Tetragonal YMoSn from first principles

This crystal was modelled from YTaGe (P4/nmm; itself a constructed crystal) by replacing Ta by Mo, then replacing Ge by Sn.

Structure relaxed by r2SCAN in a DFT program. Relaxed separately: the hybrid HSE06, PBEsol and the machine-learned potential SevenNet-l3i5.

Computing times, on virtual CPUs of a shared Intel Xeon server
Method | k-points | One run
r2SCAN | 9×9×5 | 55 s on 1 CPU
PBEsol | 9×9×5 | 54 s on 1 CPU
r2SCAN+rVV10 | 9×9×5 | 31 s on 1 CPU
HSE06 | 7×7×4 | 49 s on 4 CPUs
SevenNet-l3i5 | n/a | under 1 s on 1 CPU
PBEsol+DMFT (w2dynamics) | 8×8×4 | not given
One run is the wall time to compute the 6-atom cell from scratch, at fixed geometry with those k-points, plus any analysis of its bands, orbitals and charges, which differs between methods. DMFT's k-points and times are for primitive cells, which can have fewer atoms, and one run covers its bands and all the iterations of its loop.

A machine-learned potential finds that this structure, once disturbed, distorts and gains at least 17 meV per atom. HSE06 tends to make a metal's bands too wide and its moments too large, so a GGA is often nearer to measurement. The density of states is a broadened average over interpolated bands, and can be 20% or more from the value at the Fermi level itself.

Method | Formation energy (eV/atom) | Volume per atom (Å³) | Density of states at E_F (states/eV per atom) | Highest phonon at Γ (cm⁻¹)
r2SCAN | −0.293 | 22.52 | 0.98 | 226
HSE06 | −0.280 | 22.27 | 0.88 | n/a
PBEsol | −0.296 | 21.82 | 0.98 | 229
SevenNet-l3i5 | −0.222 | 23.26 | n/a | 169

It has no band gap in r2SCAN, and the states at the Fermi level are mainly Y d and Mo d. It has none in HSE06 either. The hybrid HISS in a DFT program has no result, as its electronic state failed the program's own checks. Dynamical mean-field theory (PBEsol+DMFT in w2dynamics; U = 3.2 eV and J = 0.53 eV on Mo d) describes the paramagnet at 600 K. Such results depend on U and J. The paramagnet is a Fermi liquid. It has a mass enhancement of 1.1 and no large unscreened d moment.

At 0 K, r2SCAN finds no imaginary vibration at the zone centre, though PBEsol finds it unstable against strain.

The crystal is tetragonal, P4/nmm (No. 129, origin choice 1), with a = 4.099 Å, c = 8.042 Å. Its sites are Sn 2c (0, 1/2, 0.244); Y 2c (1/2, 0, 0.354); Mo 2a (0, 0, 0).